Relaxed point defects in GeCuAsS (Pca21)

Each is one defect in a periodic cell, named by the atoms that it adds and removes. Nearby atoms may have rearranged, and its site needn't be the most stable one. Unless it was free, the lattice is the bulk crystal's, which may come from another functional.

One interstitial Ge atom (As16Cu16Ge17S16, charge +2), relaxed in r2SCAN:
65
Lattice="-6.628 -7.6357 6.3442 6.628 -7.6357 6.3442 -6.628 7.6357 6.3442" pbc="T T T"
S 0.526 -2.917 2.5
Ge -0.477 -1.027 3.097
As -3.866 -6.579 5.502
As -0.508 -1.149 5.547
As -3.818 1.143 5.54
As 2.817 -6.518 5.553
S -0.468 -4.737 5.64
S -3.812 -2.88 5.599
Ge -6.217 -6.682 6.235
Ge 0.494 -6.66 6.272
Ge -2.817 -0.947 6.278
Ge -6.152 1.039 6.265
Cu -6.086 -2.863 6.389
Cu -2.553 -4.787 6.459
Cu 3.952 -4.674 6.543
Cu 0.69 -2.956 6.525
Cu -2.633 2.957 6.535
Cu -5.929 4.688 6.572
Ge -4.678 -4.396 7.582
As -2.798 -8.834 8.713
As 3.82 -8.797 8.715
As -6.115 -6.499 8.699
As 0.535 -6.51 8.717
As -2.823 -1.156 8.719
As -6.12 1.204 8.716
S 0.513 -10.537 8.802
S 3.835 -4.754 8.817
S 0.563 -2.869 8.795
S -6.215 -2.793 8.815
S -2.801 2.872 8.811
S -2.603 -4.826 8.919
Ge -0.469 -8.628 9.401
Ge 2.862 -6.669 9.43
Ge -0.48 -0.998 9.425
Ge -3.801 0.981 9.443
Ge -3.772 -6.753 9.485
Ge -7.171 -0.837 9.469
Cu 2.626 -10.647 9.642
Cu -3.982 -10.641 9.711
Cu -7.303 -4.673 9.7
Cu -4.026 -3.037 9.665
Cu -7.327 2.986 9.721
Cu -0.453 -4.638 9.786
As -0.558 -8.668 11.85
As -3.827 -6.511 11.924
As -0.52 -1.173 11.88
As -7.141 -1.128 11.892
S -0.585 -12.389 11.956
S -3.833 -10.547 11.983
S -7.161 -4.736 11.975
S -0.517 -4.688 12.031
S -10.465 -2.927 12.001
S -3.862 -2.924 11.968
Ge -2.868 -8.643 12.619
Ge -6.178 -6.642 12.589
Ge -9.468 -1.034 12.607
Ge -2.854 -1.023 12.595
Cu -2.651 -4.667 12.872
Cu -5.971 -2.981 12.864
As -6.166 -6.49 15.046
As -2.834 -8.783 15.073
S -2.791 -4.76 15.152
Ge -3.827 -6.65 15.728
Cu -7.318 -4.653 16.029
Cu -3.971 -10.635 16.07

S in place of one As atom (As15Cu16Ge16S17, charge +1), relaxed in r2SCAN:
64
Lattice="-6.628 -7.6357 6.3442 6.628 -7.6357 6.3442 -6.628 7.6357 6.3442" pbc="T T T"
S 0.529 -2.873 2.46
Ge -0.527 -1.028 3.107
As -3.803 -6.492 5.549
As 2.805 -6.484 5.532
As -3.821 1.145 5.54
S -0.527 -4.725 5.639
S -3.823 -2.88 5.635
As -0.488 -1.134 5.562
Ge -6.152 -6.616 6.21
Ge 0.468 -6.636 6.242
Ge -2.836 -0.977 6.265
Ge -6.157 1.006 6.253
Cu 3.97 -4.661 6.535
Cu -2.642 -4.647 6.52
Cu -5.928 -2.936 6.532
Cu -2.623 2.972 6.517
Cu -5.962 4.663 6.521
Cu 0.681 -2.976 6.552
S -6.043 -6.594 8.645
As -2.836 -8.767 8.7
As 3.79 -8.757 8.7
As 0.489 -6.491 8.701
As -2.808 -1.125 8.727
As -6.131 1.136 8.713
S 0.509 -10.525 8.813
S 3.878 -4.758 8.817
S -2.822 -4.721 8.799
S -6.105 -2.924 8.805
S 0.512 -2.905 8.829
S -2.769 2.906 8.812
Ge -0.488 -8.616 9.424
Ge -3.758 -6.62 9.447
Ge 2.822 -6.629 9.426
Ge -7.101 -1.015 9.422
Ge -0.466 -0.985 9.432
Ge -3.789 1.011 9.418
Cu -7.221 -4.779 9.645
Cu -3.976 -10.614 9.694
Cu 2.625 -10.598 9.7
Cu -0.694 -4.667 9.702
Cu -3.997 -2.956 9.703
Cu -7.289 2.983 9.695
As -0.499 -8.762 11.881
As -3.825 -6.494 11.9
S -7.138 -4.75 11.938
As -7.131 -1.14 11.883
As -0.511 -1.133 11.904
S -0.52 -12.344 12.033
S -3.841 -10.531 11.985
S -0.539 -4.73 11.985
S -10.469 -2.905 11.983
S -3.837 -2.892 11.982
Ge -2.832 -8.633 12.599
Ge -6.154 -6.629 12.612
Ge -9.469 -1.001 12.587
Ge -2.857 -0.981 12.586
Cu -2.654 -4.655 12.887
Cu -5.964 -2.982 12.865
As -2.815 -8.776 15.06
As -6.123 -6.488 15.068
S -2.8 -4.727 15.165
Ge -3.79 -6.638 15.769
Cu -3.974 -10.626 16.038
Cu -7.281 -4.662 16.084

S in place of one Cu atom (As16Cu15Ge16S17, charge +1), loosely relaxed in r2SCAN:
64
Lattice="-6.628 -7.6357 6.3442 6.628 -7.6357 6.3442 -6.628 7.6357 6.3442" pbc="T T T"
S 0.507 -2.907 2.462
Ge -0.463 -0.996 3.081
As -3.831 -6.455 5.527
As 2.796 -6.519 5.529
S -3.601 -2.887 5.501
As -0.473 -1.113 5.538
As -3.831 1.174 5.536
S -0.464 -4.748 5.607
Ge -6.174 -6.668 6.227
Ge 0.478 -6.661 6.24
Ge -2.801 -0.941 6.216
Ge -6.18 1.011 6.204
Cu -2.557 -4.652 6.486
Cu 3.883 -4.655 6.526
Cu 0.675 -2.963 6.51
Cu -5.936 4.654 6.532
Cu -2.663 2.991 6.563
S -5.758 -3.434 7.218
As -2.834 -8.742 8.693
As 3.827 -8.732 8.697
As -6.142 -6.504 8.687
As 0.501 -6.478 8.688
As -2.813 -1.106 8.678
As -6.116 1.173 8.668
S 0.493 -10.508 8.774
S -2.755 -4.726 8.774
S 3.796 -4.706 8.806
S 0.513 -2.889 8.79
S -2.821 2.94 8.823
S -6.073 -2.967 9.143
Ge -0.503 -8.58 9.412
Ge -3.79 -6.607 9.404
Ge 2.821 -6.626 9.428
Ge -0.482 -0.995 9.419
Ge -7.161 -0.892 9.431
Ge -3.789 1.012 9.419
Cu 2.604 -10.55 9.643
Cu -4.012 -10.562 9.687
Cu -0.664 -4.651 9.693
Cu -7.312 2.963 9.675
Cu -7.404 -4.783 9.777
Cu -3.839 -2.964 9.763
S -0.71 -12.517 11.894
As -0.471 -8.781 11.856
As -3.791 -6.48 11.864
As -0.485 -1.178 11.878
As -7.163 -1.13 11.877
S -3.848 -10.498 11.964
S -7.178 -4.753 12.019
S -0.528 -4.697 11.969
S -10.459 -2.885 11.974
S -3.832 -2.894 12.013
Ge -2.81 -8.607 12.56
Ge -6.112 -6.642 12.589
Ge -9.493 -0.962 12.583
Ge -2.815 -0.982 12.591
Cu -5.964 -2.97 12.839
Cu -2.633 -4.666 12.88
As -2.839 -8.757 15.026
As -6.135 -6.504 15.04
S -2.807 -4.724 15.148
Ge -3.807 -6.626 15.761
Cu -4.018 -10.575 16.044
Cu -7.307 -4.629 16.014

As in place of one S atom (As17Cu16Ge16S15, charge -1), relaxed in r2SCAN:
64
Lattice="-6.628 -7.6357 6.3442 6.628 -7.6357 6.3442 -6.628 7.6357 6.3442" pbc="T T T"
S 0.522 -2.879 2.478
Ge -0.468 -0.973 3.089
As -3.826 -6.502 5.547
As 2.801 -6.511 5.539
As -3.822 1.122 5.547
S -3.815 -2.908 5.595
As -0.501 -1.122 5.551
S -0.523 -4.72 5.662
Ge -6.159 -6.638 6.258
Ge 0.461 -6.644 6.258
Ge -2.842 -1.011 6.263
Ge -6.151 0.99 6.284
Cu -5.954 -2.986 6.421
Cu -2.655 -4.668 6.533
Cu 3.984 -4.677 6.522
Cu 0.676 -2.955 6.541
Cu -2.658 2.967 6.528
Cu -5.964 4.673 6.541
As -2.829 -8.775 8.715
As 3.823 -8.751 8.721
As -6.146 -6.471 8.723
As 0.491 -6.494 8.714
As -2.807 -1.167 8.727
As -6.151 1.179 8.733
S 0.502 -10.506 8.812
S -2.753 -4.767 8.818
S 3.822 -4.745 8.809
As -6.007 -2.981 8.762
S 0.531 -2.878 8.823
S -2.816 2.885 8.815
Ge -0.504 -8.599 9.433
Ge -3.801 -6.642 9.427
Ge 2.816 -6.637 9.429
Ge -7.064 -1.015 9.382
Ge -0.469 -0.964 9.42
Ge -3.82 0.973 9.422
Cu -3.983 -10.61 9.714
Cu 2.642 -10.593 9.664
Cu -7.354 -4.654 9.733
Cu -0.648 -4.65 9.717
Cu -7.303 3.012 9.733
Cu -3.889 -2.992 9.786
S -0.542 -12.395 11.943
As -0.506 -8.775 11.886
As -3.81 -6.506 11.887
As -7.138 -1.117 11.851
As -0.501 -1.135 11.882
S -3.833 -10.531 11.994
S -7.161 -4.738 12.001
S -0.503 -4.739 11.99
S -10.473 -2.898 11.988
S -3.813 -2.918 12.048
Ge -2.836 -8.629 12.632
Ge -6.146 -6.629 12.61
Ge -9.456 -0.997 12.598
Ge -2.83 -0.993 12.608
Cu -2.608 -4.696 12.892
Cu -5.976 -2.952 12.866
As -2.807 -8.739 15.085
As -6.112 -6.466 15.061
S -2.782 -4.73 15.166
Ge -3.795 -6.627 15.777
Cu -3.966 -10.593 16.046
Cu -7.322 -4.655 16.014

As in place of one Cu atom (As17Cu15Ge16S16, charge +2), loosely relaxed in r2SCAN:
64
Lattice="-6.628 -7.6357 6.3442 6.628 -7.6357 6.3442 -6.628 7.6357 6.3442" pbc="T T T"
S 0.495 -2.878 2.464
Ge -0.488 -0.97 3.073
As -3.84 -6.46 5.54
S -3.587 -2.817 5.532
As -0.442 -1.117 5.527
As -3.775 1.212 5.52
As 2.791 -6.522 5.551
S -0.528 -4.751 5.654
Ge -6.159 -6.727 6.249
Ge 0.465 -6.654 6.272
Ge -2.728 -0.852 6.272
Ge -6.071 1.03 6.308
As -5.877 -3.103 6.503
Cu 0.657 -2.988 6.536
Cu -5.944 4.625 6.528
Cu -2.632 -4.665 6.559
Cu 3.873 -4.67 6.58
As -2.824 -8.777 8.725
As 3.815 -8.75 8.693
As -6.12 -6.484 8.7
As 0.493 -6.497 8.728
As -2.803 -1.12 8.709
As -6.109 1.193 8.746
S 0.536 -10.589 8.809
S -2.788 -4.727 8.823
S 3.826 -4.716 8.836
S 0.532 -2.917 8.81
S -2.844 2.93 8.805
S -6.141 -2.827 8.938
Ge -0.455 -8.673 9.359
Ge -3.776 -6.641 9.424
Ge 2.833 -6.633 9.408
Ge -0.462 -1.016 9.416
Ge -3.777 1.003 9.445
Ge -7.166 -0.875 9.475
Cu 2.652 -10.603 9.648
Cu -4.03 -10.586 9.704
Cu -7.306 -4.674 9.701
Cu -0.665 -4.654 9.723
Cu -3.976 -2.965 9.695
Cu -7.307 3.005 9.729
S -0.744 -12.574 11.867
As -0.53 -8.716 11.865
As -3.747 -6.512 11.883
As -0.503 -1.204 11.871
As -7.156 -1.135 11.917
S -3.865 -10.549 11.977
S -0.518 -4.768 11.995
S -7.124 -4.742 11.969
S -10.459 -2.88 12.01
S -3.85 -2.9 11.975
Ge -6.093 -6.637 12.578
Ge -9.485 -0.965 12.618
Ge -2.833 -1.004 12.584
Ge -2.889 -8.676 12.654
Cu -9.219 -4.61 12.888
Cu -2.642 -4.645 12.866
Cu -5.955 -2.972 12.866
As -6.13 -6.523 15.031
As -2.852 -8.769 15.106
S -2.778 -4.739 15.146
Ge -3.81 -6.612 15.769
Cu -7.346 -4.7 15.959
Cu -4.002 -10.611 16.089

As in place of one Ge atom (As17Cu16Ge15S16, charge +1), loosely relaxed in r2SCAN:
64
Lattice="-6.628 -7.6357 6.3442 6.628 -7.6357 6.3442 -6.628 7.6357 6.3442" pbc="T T T"
S 0.524 -2.896 2.476
Ge -0.484 -0.999 3.082
As -3.799 -6.479 5.533
As 2.814 -6.509 5.531
As -0.502 -1.136 5.539
As -3.819 1.141 5.532
S -0.544 -4.756 5.641
S -3.83 -2.885 5.638
As -6.154 -6.639 6.265
Ge 0.479 -6.648 6.263
Ge -2.834 -0.98 6.257
Ge -6.148 0.993 6.257
Cu -2.645 -4.651 6.538
Cu 3.992 -4.662 6.504
Cu 0.66 -2.985 6.517
Cu -5.943 -2.948 6.546
Cu -2.645 2.971 6.524
Cu -5.951 4.653 6.546
As -2.81 -8.779 8.721
As 3.812 -8.774 8.721
As 0.5 -6.5 8.718
As -2.821 -1.136 8.713
As -6.126 1.148 8.713
S 0.53 -10.54 8.81
As -6.126 -6.478 8.758
S -2.784 -4.73 8.822
S 3.835 -4.74 8.799
S -6.101 -2.891 8.818
S 0.531 -2.902 8.805
S -2.78 2.898 8.814
Ge -0.47 -8.638 9.421
Ge -3.762 -6.64 9.43
Ge 2.837 -6.641 9.42
Ge -7.1 -0.982 9.418
Ge -0.478 -1 9.39
Ge -3.791 0.998 9.417
Cu -3.982 -10.619 9.697
Cu 2.647 -10.611 9.703
Cu -0.664 -4.654 9.702
Cu -7.318 -4.649 9.708
Cu -3.983 -2.973 9.707
Cu -7.297 2.976 9.7
As -0.506 -8.775 11.88
As -3.811 -6.506 11.89
As -0.512 -1.181 11.864
As -7.133 -1.132 11.877
S -0.51 -12.341 11.995
S -3.849 -10.541 11.98
S -7.156 -4.747 11.983
S -0.527 -4.736 11.986
S -10.468 -2.895 11.979
S -3.845 -2.904 11.987
Ge -2.841 -8.641 12.603
Ge -6.15 -6.644 12.598
Ge -9.464 -1.004 12.612
Ge -2.856 -1.003 12.61
Cu -2.643 -4.665 12.884
Cu -5.969 -2.971 12.864
As -2.81 -8.779 15.061
As -6.132 -6.494 15.059
S -2.793 -4.737 15.162
Ge -3.794 -6.643 15.741
Cu -3.979 -10.612 16.041
Cu -7.29 -4.653 16.059

Cu in place of one S atom (As16Cu17Ge16S15, charge +1), relaxed in r2SCAN:
64
Lattice="-6.628 -7.6357 6.3442 6.628 -7.6357 6.3442 -6.628 7.6357 6.3442" pbc="T T T"
S 0.498 -2.867 2.476
Ge -0.506 -0.937 3.108
As -3.799 -6.494 5.531
As 2.795 -6.484 5.558
S -0.493 -4.733 5.622
As -0.503 -1.118 5.565
As -3.836 1.165 5.555
S -3.748 -2.908 5.687
Cu -5.911 -3.006 6.072
Ge 0.461 -6.662 6.225
Ge -6.137 -6.608 6.244
Ge -2.831 -0.944 6.278
Ge -6.162 1.03 6.288
Cu -2.573 -4.706 6.52
Cu 0.662 -2.962 6.544
Cu -5.969 4.676 6.545
Cu 3.91 -4.631 6.55
Cu -2.672 2.993 6.557
Cu -5.866 -3.33 8.642
As -2.839 -8.766 8.687
As 3.79 -8.743 8.736
As 0.465 -6.468 8.687
As -6.093 -6.375 8.706
As -2.83 -1.077 8.733
As -6.193 1.052 8.748
S 0.516 -10.506 8.839
S -2.8 -4.735 8.784
S 3.79 -4.706 8.826
S 0.5 -2.862 8.82
S -2.813 2.915 8.834
Ge -6.931 -1.294 9.305
Ge -0.508 -8.6 9.41
Ge 2.788 -6.625 9.443
Ge -3.848 1.035 9.445
Ge -3.78 -6.646 9.459
Ge -0.475 -0.956 9.458
Cu -4.014 -10.585 9.69
Cu -0.681 -4.629 9.694
Cu -7.291 2.974 9.674
Cu 2.619 -10.584 9.756
Cu -7.474 -4.858 9.845
Cu -3.645 -2.987 9.84
As -7.134 -1.152 11.823
As -0.532 -8.706 11.867
As -3.803 -6.488 11.918
As -0.501 -1.113 11.919
S -0.603 -12.37 11.997
S -3.862 -10.508 11.976
S -7.16 -4.714 12.047
S -0.537 -4.715 11.99
S -10.487 -2.893 11.985
S -3.858 -2.887 12.046
Ge -2.85 -8.633 12.637
Ge -6.139 -6.633 12.625
Ge -9.459 -0.999 12.567
Ge -2.846 -0.963 12.619
Cu -2.64 -4.653 12.912
Cu -5.997 -2.91 12.905
As -2.732 -8.789 15.078
As -6.092 -6.494 15.079
S -2.815 -4.706 15.186
Ge -3.732 -6.657 15.772
Cu -4.016 -10.547 16.041
Cu -7.305 -4.664 16.035

Cu in place of one S atom (As16Cu17Ge16S15, charge -1), loosely relaxed in r2SCAN:
64
Lattice="-6.628 -7.6357 6.3442 6.628 -7.6357 6.3442 -6.628 7.6357 6.3442" pbc="T T T"
Ge -0.174 -0.949 2.932
As -3.826 -6.489 5.518
As -0.55 -1.125 5.476
As 2.782 -6.516 5.571
As -3.862 1.115 5.553
S -0.497 -4.74 5.657
S -3.771 -2.916 5.66
Cu -5.938 -3.02 6.075
Ge 0.45 -6.669 6.256
Ge -6.166 -6.48 6.266
Ge -2.821 -0.975 6.292
Ge -6.18 1.008 6.309
Cu -2.599 -4.709 6.534
Cu 3.884 -4.648 6.546
Cu -2.714 2.947 6.539
Cu 0.603 -2.895 6.554
Cu -5.957 4.636 6.588
As -5.903 -5.675 8.531
As -2.937 -8.719 8.717
As 0.503 -6.502 8.712
Cu -5.898 -3.319 8.655
As -2.855 -1.09 8.75
S 0.508 -10.468 8.83
As 3.945 -8.762 8.776
S -2.57 -4.707 8.816
S 3.721 -4.738 8.828
S 0.549 -2.82 8.838
As -6.207 0.999 8.767
S -2.83 2.902 8.817
S -6.137 4.503 8.839
Ge -6.916 -1.322 9.32
Ge -0.564 -8.592 9.414
Ge 2.828 -6.722 9.441
Ge -3.798 -6.499 9.4
Ge -0.49 -0.956 9.503
Ge -3.859 1.024 9.454
Cu -4.037 -10.607 9.71
Cu 2.642 -10.534 9.711
Cu -0.511 -4.63 9.748
Cu -7.379 2.834 9.727
Cu -3.604 -3.024 9.843
Cu -7.595 -4.964 9.922
As -7.161 -1.148 11.84
S -0.677 -12.335 11.861
As -0.557 -8.715 11.876
As -3.846 -6.491 11.887
S -3.893 -10.509 11.997
S -0.545 -4.721 12.022
S -10.49 -2.898 11.995
S -3.858 -2.884 12.042
As -0.473 -1.075 11.992
S -7.182 -4.735 12.092
Ge -2.876 -8.626 12.63
Ge -6.18 -6.693 12.601
Ge -9.49 -0.989 12.593
Ge -2.833 -0.974 12.685
Cu -2.673 -4.681 12.901
Cu -5.998 -2.909 12.895
As -2.709 -8.786 15.072
As -6.097 -6.526 15.056
S -2.855 -4.721 15.177
Ge -3.751 -6.677 15.768
Cu -7.304 -4.67 15.915
Cu -3.977 -10.535 16.063

Cu in place of one S atom (As16Cu17Ge16S15, charge -3), loosely relaxed in r2SCAN:
64
Lattice="-6.628 -7.6357 6.3442 6.628 -7.6357 6.3442 -6.628 7.6357 6.3442" pbc="T T T"
S 0.444 -2.87 2.506
Ge -0.177 -0.639 2.892
As -0.587 -1.149 5.426
As -3.891 1.091 5.533
As 2.776 -6.562 5.57
As -3.976 -6.532 5.602
S -0.495 -4.782 5.601
S -3.804 -2.954 5.567
Ge -2.867 -1.014 6.222
Ge 0.444 -6.715 6.253
Cu -5.913 -3.236 6.337
Ge -6.207 0.975 6.306
Cu 0.614 -2.935 6.433
Cu -2.618 -4.753 6.471
Cu 3.913 -4.697 6.538
Cu -2.763 2.922 6.567
Cu -6.012 4.662 6.576
Ge -6.309 -6.582 6.699
As -5.662 -4.834 8.549
As 4.016 -8.787 8.728
As -3 -8.614 8.742
As 0.556 -6.61 8.713
S 0.632 -2.864 8.717
Cu -5.223 -2.53 8.686
As -3.129 -1.155 8.658
S 0.489 -10.525 8.818
S -2.276 -4.8 8.757
S 3.755 -4.814 8.829
As -6.277 1.254 8.755
S -2.854 2.914 8.842
Ge -6.937 -1.081 9.311
Ge -0.596 -8.655 9.45
Ge 2.847 -6.793 9.422
Ge -3.872 -6.287 9.398
Ge -3.94 1.048 9.443
Ge -0.678 -1.197 9.458
Cu 2.676 -10.571 9.624
Cu -4.045 -10.552 9.675
Cu -7.495 3.089 9.684
Cu -0.256 -4.679 9.759
Cu -7.523 -5.006 9.882
Cu -3.305 -3.285 9.991
As -7.21 -1.159 11.831
As -0.499 -1.143 11.837
S -0.655 -12.447 11.886
As -0.52 -8.84 11.936
As -3.879 -6.525 11.889
S -3.865 -10.552 11.974
S -0.529 -4.738 12.006
S -10.504 -2.905 12.017
S -7.239 -4.825 12.098
S -3.888 -2.925 12.084
Ge -2.87 -8.657 12.628
Ge -6.208 -6.757 12.649
Ge -9.531 -0.961 12.619
Ge -2.772 -1.032 12.622
Cu -2.674 -4.737 12.873
Cu -6.074 -2.965 12.862
As -2.731 -8.81 15.09
As -6.25 -6.69 15.097
S -2.955 -4.83 15.155
Ge -3.894 -6.77 15.851
Cu -7.305 -4.75 15.938
Cu -3.95 -10.62 16.082

Cu in place of one S atom (As16Cu17Ge16S15, charge -2, atomic moments summing to 0.6 μB), loosely relaxed in r2SCAN:
64
Lattice="-6.628 -7.6357 6.3442 6.628 -7.6357 6.3442 -6.628 7.6357 6.3442" pbc="T T T"
S 0.424 -2.887 2.52
Ge -0.227 -0.674 2.93
As -0.574 -1.147 5.455
As -3.885 1.097 5.542
As 2.773 -6.553 5.568
As -3.93 -6.521 5.564
S -0.482 -4.777 5.626
S -3.799 -2.948 5.581
Ge -2.863 -1.01 6.241
Ge 0.446 -6.714 6.266
Cu -5.915 -3.227 6.319
Ge -6.198 0.975 6.312
Ge -6.267 -6.536 6.549
Cu -2.598 -4.733 6.464
Cu 3.908 -4.691 6.536
Cu 0.613 -2.932 6.48
Cu -2.744 2.928 6.555
Cu -5.978 4.651 6.607
As -5.683 -4.943 8.475
As 3.962 -8.795 8.749
As -2.992 -8.668 8.733
As 0.531 -6.563 8.723
Cu -5.228 -2.593 8.657
As -3.086 -1.182 8.685
S 0.49 -10.497 8.808
S -2.349 -4.81 8.757
S 3.754 -4.807 8.825
S 0.607 -2.837 8.765
As -6.266 1.203 8.761
S -2.869 2.898 8.829
Ge -6.932 -1.126 9.312
Ge -0.593 -8.632 9.442
Ge 2.826 -6.774 9.431
Ge -3.881 -6.382 9.38
Ge -3.93 1.024 9.443
Ge -0.627 -1.1 9.475
Cu 2.657 -10.597 9.637
Cu -4.065 -10.579 9.683
Cu -7.455 3.045 9.709
Cu -0.348 -4.636 9.772
Cu -7.505 -4.991 9.864
Cu -3.329 -3.3 10.01
S -0.673 -12.412 11.849
As -7.202 -1.156 11.83
As -0.525 -8.819 11.923
As -3.871 -6.527 11.876
As -0.505 -1.143 11.903
S -3.879 -10.547 11.982
S -0.524 -4.735 12.028
S -10.497 -2.908 12.012
S -7.228 -4.814 12.08
S -3.883 -2.929 12.097
Ge -2.873 -8.658 12.625
Ge -6.198 -6.74 12.638
Ge -9.522 -0.972 12.612
Ge -2.806 -1.015 12.651
Cu -2.665 -4.747 12.878
Cu -6.068 -2.963 12.858
As -2.727 -8.817 15.082
As -6.218 -6.617 15.087
S -2.916 -4.821 15.157
Ge -3.86 -6.758 15.815
Cu -7.328 -4.693 15.907
Cu -3.948 -10.613 16.078

Cu in place of one As atom (As15Cu17Ge16S16, charge -2), loosely relaxed in r2SCAN:
64
Lattice="-6.628 -7.6357 6.3442 6.628 -7.6357 6.3442 -6.628 7.6357 6.3442" pbc="T T T"
S 0.478 -2.878 2.499
Ge -0.457 -0.853 3.074
As -3.901 -6.507 5.548
As 2.824 -6.532 5.547
As -0.555 -1.204 5.539
As -3.806 1.113 5.52
S -0.495 -4.766 5.635
S -3.831 -2.932 5.651
Ge 0.487 -6.672 6.245
Ge -6.145 1.018 6.242
Ge -2.844 -1.019 6.275
Ge -6.264 -6.487 6.42
Cu -2.628 -4.727 6.524
Cu 3.98 -4.657 6.472
Cu -5.969 -2.979 6.502
Cu 0.659 -2.982 6.545
Cu -2.608 2.941 6.487
Cu -5.974 4.738 6.554
As 3.802 -8.869 8.732
Cu -6.109 -6.557 8.696
As 0.518 -6.517 8.71
As -2.81 -1.109 8.726
As -6.119 1.109 8.716
S 0.473 -10.528 8.78
As -2.896 -8.602 8.755
S 3.875 -4.837 8.761
S -2.624 -4.647 8.829
S -6.089 -2.981 8.801
S 0.62 -2.89 8.832
S -2.84 2.939 8.773
Ge -0.536 -8.621 9.405
Ge 2.844 -6.748 9.404
Ge -3.947 -6.39 9.393
Ge -7.072 -1.041 9.428
Ge -3.777 1.021 9.428
Ge -0.457 -1.02 9.453
Cu 2.574 -10.651 9.711
Cu -3.993 -10.52 9.665
Cu -3.953 -2.96 9.678
Cu -7.291 2.96 9.681
Cu -0.547 -4.656 9.751
Cu -7.421 -4.542 9.776
S -0.572 -12.29 11.841
As -0.48 -8.755 11.874
As -3.765 -6.512 11.89
As -7.163 -1.153 11.893
As -0.47 -1.042 11.884
S -3.85 -10.517 11.972
S -7.093 -4.812 11.986
S -0.514 -4.702 12.025
S -10.451 -2.906 12.008
S -3.842 -2.908 11.974
Ge -2.816 -8.628 12.589
Ge -6.1 -6.751 12.586
Ge -9.507 -0.961 12.635
Ge -2.799 -1.029 12.613
Cu -2.659 -4.671 12.897
Cu -5.964 -2.978 12.85
As -2.766 -8.791 15.049
As -6.11 -6.545 15.038
S -2.808 -4.759 15.185
Ge -3.779 -6.676 15.807
Cu -7.334 -4.694 15.917
Cu -3.864 -10.645 16.058

Cu in place of one As atom (As15Cu17Ge16S16, charge -4), loosely relaxed in r2SCAN:
64
Lattice="-6.628 -7.6357 6.3442 6.628 -7.6357 6.3442 -6.628 7.6357 6.3442" pbc="T T T"
S 0.486 -2.632 2.505
Ge -0.398 -0.535 3.04
As -3.886 -6.502 5.53
As 2.788 -6.51 5.538
As -0.565 -1.116 5.498
As -3.848 1.119 5.523
S -0.476 -4.718 5.633
S -3.82 -2.918 5.637
Ge 0.453 -6.681 6.234
Ge -2.857 -0.996 6.273
Ge -6.16 1.076 6.325
Ge -6.25 -6.543 6.402
Cu -2.614 -4.719 6.522
Cu 3.981 -4.663 6.496
Cu -5.982 -3.109 6.501
Cu 0.661 -2.894 6.509
Cu -2.702 2.948 6.512
Cu -5.982 4.77 6.576
As 3.888 -8.754 8.714
As 0.517 -6.536 8.701
Cu -6.009 -6.196 8.664
S -5.913 -3.871 8.667
As -2.925 -1.124 8.731
As -6.181 1.339 8.747
S 0.59 -10.526 8.794
As -2.78 -8.674 8.766
S -2.521 -4.725 8.822
S 3.732 -4.74 8.789
S 0.592 -2.81 8.799
S -2.828 2.961 8.796
Ge -3.842 -6.511 9.338
Ge -6.732 -1.189 9.252
Ge 2.81 -6.698 9.398
Ge -0.544 -0.978 9.414
Ge -3.871 1.077 9.404
Ge -0.453 -8.657 9.459
Cu -3.968 -3.1 9.641
Cu 2.704 -10.573 9.7
Cu -3.99 -10.498 9.683
Cu -0.453 -4.635 9.731
Cu -7.309 3.224 9.705
Cu -7.589 -4.65 9.889
S -0.606 -12.358 11.796
As -7.167 -1.121 11.808
As -0.507 -1.06 11.837
As -3.767 -6.522 11.862
S -3.845 -2.897 11.947
S -3.837 -10.504 11.985
As -0.448 -8.765 11.953
S -0.503 -4.658 11.996
S -10.47 -2.861 12.019
S -7.152 -4.758 12.084
Ge -6.112 -6.695 12.6
Ge -2.823 -1.002 12.59
Ge -9.45 -0.942 12.646
Ge -2.807 -8.618 12.652
Cu -5.968 -2.887 12.849
Cu -2.658 -4.673 12.855
As -6.093 -6.534 15.043
As -2.616 -8.758 15.084
S -2.79 -4.733 15.149
Ge -3.71 -6.697 15.79
Cu -7.297 -4.671 15.875
Cu -3.913 -10.502 16.071

Cu in place of one Ge atom (As16Cu17Ge15S16, charge -3), loosely relaxed in r2SCAN:
64
Lattice="-6.628 -7.6357 6.3442 6.628 -7.6357 6.3442 -6.628 7.6357 6.3442" pbc="T T T"
S 0.523 -2.876 2.48
Ge -0.421 -0.91 3.075
As -0.518 -1.13 5.537
As -3.83 1.113 5.531
As -3.947 -6.52 5.573
As 2.841 -6.518 5.563
S -0.507 -4.741 5.632
S -3.833 -2.928 5.655
Ge 0.496 -6.651 6.231
Cu -6.213 -6.592 6.186
Ge -6.17 1.006 6.242
Ge -2.842 -1.017 6.261
Cu -2.647 -4.765 6.501
Cu 3.993 -4.651 6.536
Cu -5.973 -2.989 6.515
Cu 0.647 -2.958 6.526
Cu -2.674 2.952 6.526
Cu -5.999 4.707 6.521
As -6.118 -6.494 8.569
As 3.858 -8.766 8.698
As -2.812 -8.738 8.698
As 0.513 -6.5 8.697
As -2.795 -1.135 8.723
As -6.118 1.122 8.711
S 0.541 -10.523 8.804
S -2.789 -4.759 8.812
S 3.852 -4.742 8.831
S -6.118 -2.924 8.812
S 0.535 -2.9 8.804
S -2.8 2.894 8.805
Ge -0.481 -8.629 9.413
Ge 2.852 -6.654 9.406
Ge -3.877 -6.634 9.433
Ge -7.094 -1.017 9.431
Ge -3.778 0.991 9.445
Ge -0.473 -1.02 9.524
Cu -3.965 -10.582 9.693
Cu 2.676 -10.584 9.703
Cu -7.241 -4.761 9.731
Cu -0.662 -4.669 9.691
Cu -3.983 -2.973 9.682
Cu -7.293 2.975 9.689
As -0.493 -8.768 11.88
As -3.811 -6.513 11.895
As -7.135 -1.143 11.885
As -0.456 -1.037 11.934
S -0.574 -12.297 11.976
S -3.867 -10.518 11.985
S -7.161 -4.762 12.024
S -0.518 -4.717 11.978
S -10.467 -2.889 12.004
S -3.869 -2.93 11.976
Ge -2.836 -8.636 12.603
Ge -2.763 -1.051 12.554
Ge -9.492 -0.927 12.564
Ge -6.143 -6.661 12.656
Cu -2.646 -4.673 12.854
Cu -5.969 -2.968 12.872
As -2.804 -8.761 15.063
As -6.11 -6.515 15.11
S -2.783 -4.734 15.138
Ge -3.752 -6.636 15.859
Cu -3.968 -10.605 16.059
Cu -7.307 -4.635 16.064
